Relaxed structures from a DFT study of the aqueous cleavage of the In-O bond of [In(OH)3-OSi(OH)3]⁻ (a cluster model of a silicate of In) by H2O2 (keeping its O-O bond); 3 further explicit waters

They can include metastable forms and fragments. Learned potentials proposed many of the starting structures.

The reactants' complex (14 H, 1 In, 12 O and 1 Si atoms, charge -1, singlet), relaxed in B3LYP-D4 in a continuum of water:
28
pbc="F F F"
O -0.757 2.828 -0.187
Si 0.329 1.873 0.58
O 0.914 2.739 1.856
O 1.616 1.613 -0.415
O -0.297 0.468 1.078
In -1.046 -1.227 0.092
O 0.299 -1.623 -1.446
O -0.781 -2.745 1.48
O -2.868 -0.75 -0.75
O 1.517 -1.842 2.395
O 1.025 -0.682 3.103
O 2.555 -0.92 -0.106
O 0.448 0.636 -2.91
O -2.094 1.497 -2.12
H -1.31 2.392 -0.892
H 0.286 3.011 2.542
H 2.061 0.731 -0.283
H 0.163 -2.504 -1.828
H -1.482 -2.73 2.149
H -3.522 -0.569 -0.057
H 0.661 -2.302 2.115
H 0.545 -0.178 2.382
H 2.299 -1.213 0.795
H 1.824 -1.278 -0.673
H 0.389 -0.259 -2.483
H 0.939 1.153 -2.242
H -1.255 1.176 -2.528
H -2.457 0.703 -1.649

The products' complex (14 H, 1 In, 12 O and 1 Si atoms, charge -1, singlet), relaxed in B3LYP-D4 in a continuum of water:
28
pbc="F F F"
O 2.621 1.051 -0.108
Si 2.441 -0.57 -0.054
O 1.677 -1.149 -1.376
O 3.936 -1.244 0.033
O 1.663 -1.025 1.314
In -1.385 1.338 -0.658
O -0.693 -0.128 -1.976
O -2.783 2.638 -1.416
O -1.869 0.374 1.121
O 0.311 3.172 0.966
O 0.402 2.418 -0.275
O -1.421 -2.671 -1.507
O -0.755 -2.083 1.135
O 0.258 1.052 2.655
H 1.775 1.596 -0.182
H 0.797 -0.741 -1.632
H 4.597 -0.965 -0.619
H -0.751 0.178 -2.895
H -3.662 2.231 -1.364
H -1.242 -1.217 1.176
H 0.376 2.455 1.656
H 0.889 0.391 2.299
H -1.234 -1.725 -1.753
H -2.792 0.522 1.375
H 0.784 -1.502 1.217
H -0.964 -2.418 0.232
H -0.597 0.794 2.225
H -2.38 -2.771 -1.59

An intermediate (14 H, 1 In, 12 O and 1 Si atoms, charge -1, singlet), relaxed in B3LYP-D4 in a continuum of water:
28
pbc="F F F"
O 0.106 -2.852 -0.184
Si 0.556 -1.844 1.035
O 1.753 -2.62 1.858
O -0.643 -1.643 2.143
O 1.017 -0.404 0.458
In -0.21 1.244 -0.005
O -1.832 0.562 1.195
O -1.034 1.003 -1.888
O 0.22 3.084 0.875
O 1.803 2.102 -1.327
O 2.178 3.386 -0.777
O 3.442 0.315 -0.284
O -3.589 -1.109 0.093
O -1.659 -1.643 -1.835
H -0.519 -2.446 -0.846
H 2.427 -3.084 1.341
H -1.179 -0.822 1.958
H -2.158 1.26 1.782
H -0.405 1.315 -2.557
H 0.417 2.95 1.815
H 2.538 1.493 -1.011
H 1.504 3.447 -0.023
H 3.804 -0.316 -0.923
H 2.586 -0.09 0.04
H -2.996 -0.424 0.518
H -4.332 -0.61 -0.276
H -2.422 -1.554 -1.216
H -1.37 -0.699 -1.957

An intermediate (14 H, 1 In, 12 O and 1 Si atoms, charge -1, singlet), relaxed in B3LYP-D4 in a continuum of water:
28
pbc="F F F"
O -2.266 -2.056 -0.774
Si -0.683 -2.057 -1.221
O -0.195 -3.629 -1.346
O -0.468 -1.504 -2.752
O 0.196 -1.193 -0.173
In -0.392 0.513 0.924
O -0.177 0.591 2.989
O 1.724 1.351 0.781
O -2.501 0.083 0.744
O -0.783 2.117 -0.455
O -2.217 2.263 -0.703
O 2.424 0.863 3.364
O 0.048 1.156 -2.798
O 2.676 -0.503 -0.94
H -2.5 -1.296 -0.161
H -0.395 -4.212 -0.6
H -0.297 -0.527 -2.824
H -0.77 -0.043 3.42
H 2.16 1.239 1.666
H -2.946 0.086 1.604
H 2.23 0.782 0.143
H -2.592 1.491 -0.194
H 1.434 0.721 3.398
H 2.592 1.646 3.909
H -0.438 1.642 -3.479
H -0.261 1.543 -1.925
H 2.626 -0.195 -1.858
H 1.772 -0.869 -0.74

An intermediate (14 H, 1 In, 12 O and 1 Si atoms, charge -1, singlet), relaxed in B3LYP-D4 in a continuum of water:
28
pbc="F F F"
O -0.422 -2.301 3.004
Si 0.066 -1.013 2.12
O 1.686 -1.03 2.274
O -0.628 0.365 2.63
O -0.362 -1.17 0.527
In -0.848 0.415 -1.137
O -0.799 1.778 -2.772
O -1.221 1.695 0.48
O -2.245 -0.99 -1.786
O 1.66 0.824 -2.715
O 1.209 -0.021 -1.608
O -1.146 -3.217 -0.883
O 1.188 3 0.859
O 2.69 0.636 0.433
H -1.365 -2.388 3.204
H 2.172 -0.437 1.637
H -0.953 0.962 1.883
H -0.887 2.685 -2.441
H -2.028 2.215 0.346
H -2.45 -0.836 -2.721
H 0.83 1.348 -2.916
H 3.627 0.614 0.189
H -1.804 -3.784 -0.452
H -0.565 -2.069 0.121
H 0.295 2.604 0.722
H 1.798 2.241 0.744
H 2.171 0.372 -0.395
H -1.668 -2.5 -1.349
